Relaxed point defects in GaAlSe3 (Cc)

Each is one defect in a periodic cell, named by the atoms that it adds and removes. Nearby atoms may have rearranged, and its site needn't be the most stable one. Unless it was free, the lattice is the bulk crystal's, which may come from another functional.

One Ga vacancy (Al10Ga9Se30, charge -3), relaxed in r2SCAN+rVV10:
49
Lattice="-8.7589 0 6.3361 7.9195 5.8582 6.2804 -7.9195 5.8582 -6.2804" pbc="T T T"
Al -5.457 4.874 -3.12
Se -6.739 6.78 -2.363
Se -3.261 8.735 -2.408
Se -3.321 4.847 -2.253
Se -9.995 4.814 -2.147
Ga -6.652 2.921 0.044
Al -6.456 6.846 0.037
Ga -3.325 8.786 0.034
Al 0.119 6.808 0.099
Al -13.13 6.946 0.143
Se -4.312 2.946 0.703
Se -1.035 4.909 0.75
Se -7.643 8.849 0.742
Se -0.97 8.914 0.725
Se -14.441 4.972 0.804
Se -7.778 4.96 0.794
Se -0.985 1.041 0.89
Se -10.924 6.829 0.886
Se -4.307 6.848 0.908
Ga 2.317 2.963 3.01
Ga -4.369 2.957 3.14
Al -0.81 4.876 3.055
Al -7.603 4.77 3.244
Ga -7.742 8.797 3.198
Ga -1.07 8.806 3.159
Al -4.191 10.746 3.193
Ga -10.932 2.942 3.274
Se -2.009 2.862 3.825
Se -2.15 6.748 3.938
Se 4.495 6.771 3.914
Se -5.376 8.742 3.898
Se 1.287 8.726 3.862
Se -5.475 0.925 3.97
Se -8.712 2.883 4.023
Se -5.386 4.875 4.004
Se -8.822 6.772 3.978
Se 1.288 4.791 4.08
Ga -2.079 2.92 6.266
Al -1.896 6.853 6.345
Al 4.896 6.78 6.367
Ga -5.411 8.784 6.356
Se -6.439 2.967 7.012
Se 3.409 4.926 7.074
Se -3.202 4.95 7.099
Se -3.068 8.831 7.071
Se 0.266 6.841 7.171
Se -6.434 6.882 7.22
Al -2.949 4.894 9.528
Se -0.782 4.88 10.368

One Ga vacancy (Al10Ga9Se30, charge -1), relaxed in r2SCAN+rVV10:
49
Lattice="-8.7589 0 6.3361 7.9195 5.8582 6.2804 -7.9195 5.8582 -6.2804" pbc="T T T"
Al -5.383 4.926 -3.104
Se -9.889 5.186 -2.821
Se -3.263 8.737 -2.465
Se -6.665 6.816 -2.327
Se -3.267 4.883 -2.188
Ga -6.649 2.906 0.034
Ga -3.33 8.683 -0.024
Al -6.453 6.824 0.065
Al -13.16 6.947 0.151
Se -0.942 8.815 0.607
Se -4.277 2.939 0.734
Se -1.07 4.841 0.784
Se -7.788 4.926 0.766
Se -14.423 4.951 0.829
Se -10.935 6.801 0.821
Se -7.642 8.825 0.776
Se -4.305 6.804 0.947
Se -1.286 0.534 1.495
Ga 2.305 3.037 2.992
Ga -0.943 8.795 3.02
Al -0.796 4.979 3.082
Al -4.394 10.793 3.087
Ga -4.356 3.025 3.192
Al -7.574 4.775 3.224
Ga -7.699 8.772 3.223
Ga -10.868 3.039 3.28
Se 1.342 8.77 3.845
Se -2.015 3.021 3.914
Se -2.141 6.899 3.933
Se -5.305 8.746 3.934
Se -5.507 0.994 3.963
Se -8.66 2.873 4.006
Se -5.373 4.952 3.991
Se -8.807 6.754 3.956
Se 4.657 6.802 4.043
Se 1.315 4.874 4.074
Ga -2.077 2.939 6.344
Al -8.598 6.68 6.4
Al -1.884 6.887 6.365
Ga -5.423 8.751 6.406
Al 4.645 6.672 6.462
Se -6.658 2.844 7.002
Se 3.239 4.807 6.987
Se -3.208 4.976 7.114
Se -3.066 8.873 7.055
Se -6.416 6.823 7.243
Se 0.291 6.821 7.155
Al -2.9 4.882 9.536
Se -0.721 4.888 10.338

One Ga vacancy (Al10Ga9Se30, charge +1), loosely relaxed in r2SCAN+rVV10:
49
Lattice="-8.7589 0 6.3361 7.9195 5.8582 6.2804 -7.9195 5.8582 -6.2804" pbc="T T T"
Al -5.424 4.79 -3.057
Se -6.692 6.728 -2.352
Se -3.22 8.633 -2.38
Se -3.24 4.734 -2.233
Se -9.888 4.766 -2.174
Al -3.041 1.388 -0.099
Se -0.829 2.599 0.047
Al -6.428 6.941 0.034
Ga -3.265 8.857 0.021
Ga -6.713 3.045 0.056
Al -13.111 6.852 0.222
Se -4.421 3.118 0.844
Se -1.408 4.848 0.804
Se -7.801 5.06 0.77
Se -0.921 8.692 0.755
Se -7.64 8.931 0.76
Se -14.518 4.934 0.886
Se -10.901 6.709 0.957
Se -4.318 7.001 0.997
Ga -11.115 2.863 3.022
Ga 2.38 2.89 3.06
Al -0.828 4.699 3.225
Al -7.534 4.769 3.157
Ga -7.723 8.741 3.2
Ga -1.003 8.714 3.191
Al -4.122 10.732 3.238
Ga -4.421 2.905 3.297
Se -8.677 2.514 3.518
Se -2.047 2.725 3.882
Se 4.494 6.717 3.863
Se 1.342 8.587 3.947
Se -5.37 8.694 3.867
Se 1.328 4.777 4.033
Se -8.863 6.639 3.958
Se -2.08 6.648 3.991
Se -5.466 0.848 4.05
Se -8.721 10.655 4.138
Se -5.452 4.818 4.152
Ga -5.591 8.738 6.296
Ga -2.063 2.795 6.356
Al -8.568 6.652 6.359
Al -2.056 6.808 6.394
Se -3.203 8.848 6.903
Se -6.282 2.974 7.063
Se -3.227 4.849 7.11
Se 3.824 5.189 7.091
Se -6.435 6.768 7.264
Se 0.032 7.174 7.623
Al -2.944 4.77 9.527

One Ga vacancy (Al10Ga9Se30, charge +3), loosely relaxed in r2SCAN+rVV10:
49
Lattice="-8.7589 0 6.3361 7.9195 5.8582 6.2804 -7.9195 5.8582 -6.2804" pbc="T T T"
Al -5.356 4.849 -3.069
Se -6.709 6.758 -2.383
Se -3.227 8.63 -2.411
Se -9.897 4.903 -2.263
Se -3.19 4.809 -2.184
Ga -6.736 3.141 0.028
Al -6.418 6.929 0.023
Ga -3.28 8.666 0.016
Se 0.073 2.97 0.133
Al -13.185 6.798 0.064
Se -4.337 2.986 0.745
Se -7.636 8.922 0.721
Se -0.959 8.876 0.726
Se -1.1 4.946 0.817
Se -7.853 5.119 0.754
Se -14.548 4.977 0.871
Se -4.29 6.788 0.96
Se -11.08 6.925 1.017
Ga -11.001 2.985 3.072
Al -7.453 4.855 3.127
Ga -4.341 2.9 3.237
Ga 2.347 2.929 3.205
Ga -7.69 8.765 3.164
Ga -1.008 8.815 3.173
Al -0.813 4.825 3.291
Al -4.162 10.665 3.271
Se -8.522 2.59 3.446
Se -1.965 2.768 3.824
Se 4.617 6.735 3.829
Se -5.481 0.863 3.947
Se -8.813 6.694 3.942
Se -5.352 8.647 3.894
Se 1.346 8.673 3.923
Se 1.375 4.894 4.032
Se -2.094 6.754 3.977
Se -5.343 4.827 4.081
Al 4.085 6.746 6.1
Ga -2.045 2.862 6.277
Al -8.52 6.892 6.336
Ga -5.535 8.79 6.313
Al -2.081 6.896 6.384
Se -3.166 8.952 6.943
Se -6.332 3.099 7.042
Se 3.382 4.792 7.127
Se -3.209 4.893 7.083
Se -6.426 6.875 7.306
Se 0.038 7.217 7.579
Al -2.884 4.749 9.497
Se -0.751 4.822 10.38

One Ga vacancy (Al10Ga9Se30, charge -2, atomic moments summing to 0.6 μB), relaxed in r2SCAN+rVV10:
49
Lattice="-8.7589 0 6.3361 7.9195 5.8582 6.2804 -7.9195 5.8582 -6.2804" pbc="T T T"
Al -5.416 4.878 -3.115
Se -9.913 4.974 -2.409
Se -3.259 8.744 -2.422
Se -6.687 6.783 -2.343
Se -3.281 4.882 -2.239
Ga -6.662 2.911 0.038
Ga -3.32 8.753 0.021
Al -6.461 6.849 0.053
Al -13.153 6.942 0.138
Se -4.309 2.973 0.723
Se -0.947 8.863 0.679
Se -14.426 4.947 0.811
Se -1.082 4.879 0.77
Se -7.774 4.952 0.789
Se -7.657 8.849 0.763
Se -10.948 6.83 0.889
Se -4.316 6.844 0.931
Se -1.107 0.841 1.133
Ga 2.312 2.993 3.007
Al -0.808 4.92 3.071
Ga -1.022 8.814 3.115
Ga -10.902 3.017 3.23
Ga -4.365 2.97 3.178
Al -7.586 4.761 3.243
Ga -7.719 8.77 3.214
Al -4.225 10.742 3.161
Se -2.016 2.942 3.895
Se -2.138 6.812 3.941
Se 4.575 6.808 3.939
Se -5.347 8.729 3.905
Se 1.316 8.726 3.858
Se -5.471 0.923 3.962
Se -8.704 2.862 3.993
Se -5.385 4.885 4.023
Se -8.818 6.747 3.974
Se 1.302 4.834 4.071
Ga -2.095 2.938 6.321
Al -1.886 6.888 6.35
Al -8.623 6.736 6.423
Al 4.771 6.779 6.368
Ga -5.43 8.748 6.367
Se -6.601 2.88 7.01
Se 3.364 4.899 7.035
Se -3.079 8.875 7.02
Se -3.206 4.982 7.106
Se -6.421 6.823 7.225
Se 0.279 6.824 7.167
Al -2.923 4.891 9.526
Se -0.748 4.877 10.341

One Ga vacancy (Al10Ga9Se30, atomic moments summing to 0.6 μB), relaxed in r2SCAN+rVV10:
49
Lattice="-8.7589 0 6.3361 7.9195 5.8582 6.2804 -7.9195 5.8582 -6.2804" pbc="T T T"
Al -5.423 4.805 -3.058
Se -3.243 8.614 -2.378
Se -6.702 6.713 -2.306
Se -3.255 4.71 -2.21
Se -9.931 4.831 -2.147
Al -3.059 1.245 -0.201
Se -0.788 2.195 -0.112
Ga -3.267 8.826 0.035
Ga -6.683 2.952 0.069
Al -6.44 6.872 0.095
Al -13.101 6.923 0.219
Se -4.345 3.07 0.777
Se -1.268 5.025 0.833
Se -7.616 8.891 0.763
Se -0.92 8.879 0.764
Se -14.469 4.983 0.875
Se -7.775 4.969 0.863
Se -10.879 6.768 0.917
Se -4.3 6.951 0.998
Ga -11.175 2.811 3.052
Ga 2.339 2.905 3.112
Ga -4.394 2.915 3.231
Al -0.81 4.825 3.166
Ga -7.742 8.707 3.197
Ga -1.041 8.781 3.2
Al -4.148 10.765 3.229
Al -7.611 4.713 3.296
Se -8.834 2.452 3.809
Se -2.014 2.806 3.816
Se 4.371 6.643 3.773
Se 1.311 8.639 3.923
Se -5.373 8.734 3.867
Se -5.472 0.889 4.045
Se -8.888 6.662 4.004
Se -2.12 6.719 3.976
Se -5.462 4.784 4.147
Se 1.295 4.767 4.13
Se -8.752 10.629 4.109
Ga -2.028 2.837 6.286
Ga -5.504 8.796 6.302
Al -8.591 6.791 6.426
Al -1.938 6.824 6.372
Se -3.124 8.854 6.94
Se -6.321 3.007 7.115
Se -3.188 4.877 7.059
Se 3.75 5.138 7.071
Se -6.403 6.839 7.202
Se 0.135 7.043 7.499
Al -2.972 4.747 9.477

One Ga vacancy (Al10Ga9Se30, charge +2, atomic moments summing to 0.6 μB), loosely relaxed in r2SCAN+rVV10:
49
Lattice="-8.7589 0 6.3361 7.9195 5.8582 6.2804 -7.9195 5.8582 -6.2804" pbc="T T T"
Al -5.413 4.777 -3.056
Se -6.699 6.718 -2.363
Se -3.201 8.629 -2.392
Se -9.875 4.777 -2.175
Se -3.225 4.756 -2.24
Al -3.031 1.376 -0.068
Se -0.794 2.666 0.025
Al -6.428 6.949 0.031
Ga -3.257 8.857 0.021
Ga -6.717 3.051 0.055
Al -13.144 6.755 0.145
Se -7.638 8.941 0.749
Se -4.41 3.128 0.848
Se -1.414 4.877 0.817
Se -7.8 5.074 0.788
Se -0.918 8.719 0.756
Se -14.543 4.902 0.879
Se -10.97 6.795 1.011
Se -4.313 6.997 0.988
Ga -11.114 2.88 3.014
Ga 2.391 2.871 3.127
Al -0.832 4.708 3.236
Al -7.524 4.78 3.171
Ga -7.713 8.747 3.193
Ga -0.999 8.717 3.195
Al -4.102 10.698 3.221
Ga -4.405 2.89 3.294
Se -8.669 2.52 3.484
Se -2.032 2.711 3.875
Se 4.52 6.733 3.89
Se 1.346 8.582 3.95
Se -5.361 8.668 3.854
Se -5.466 0.817 4.002
Se 1.342 4.788 4.009
Se -8.851 6.649 3.962
Se -2.086 6.654 3.992
Se -8.706 10.659 4.138
Se -5.459 4.756 4.239
Ga -2.05 2.828 6.331
Ga -5.582 8.708 6.281
Al -8.573 6.681 6.365
Al -2.079 6.823 6.391
Se -3.204 8.869 6.898
Se -6.389 2.886 7.054
Se -3.241 4.85 7.119
Se 3.812 5.182 7.079
Se -6.443 6.768 7.288
Se 0.021 7.177 7.624
Al -2.928 4.783 9.535
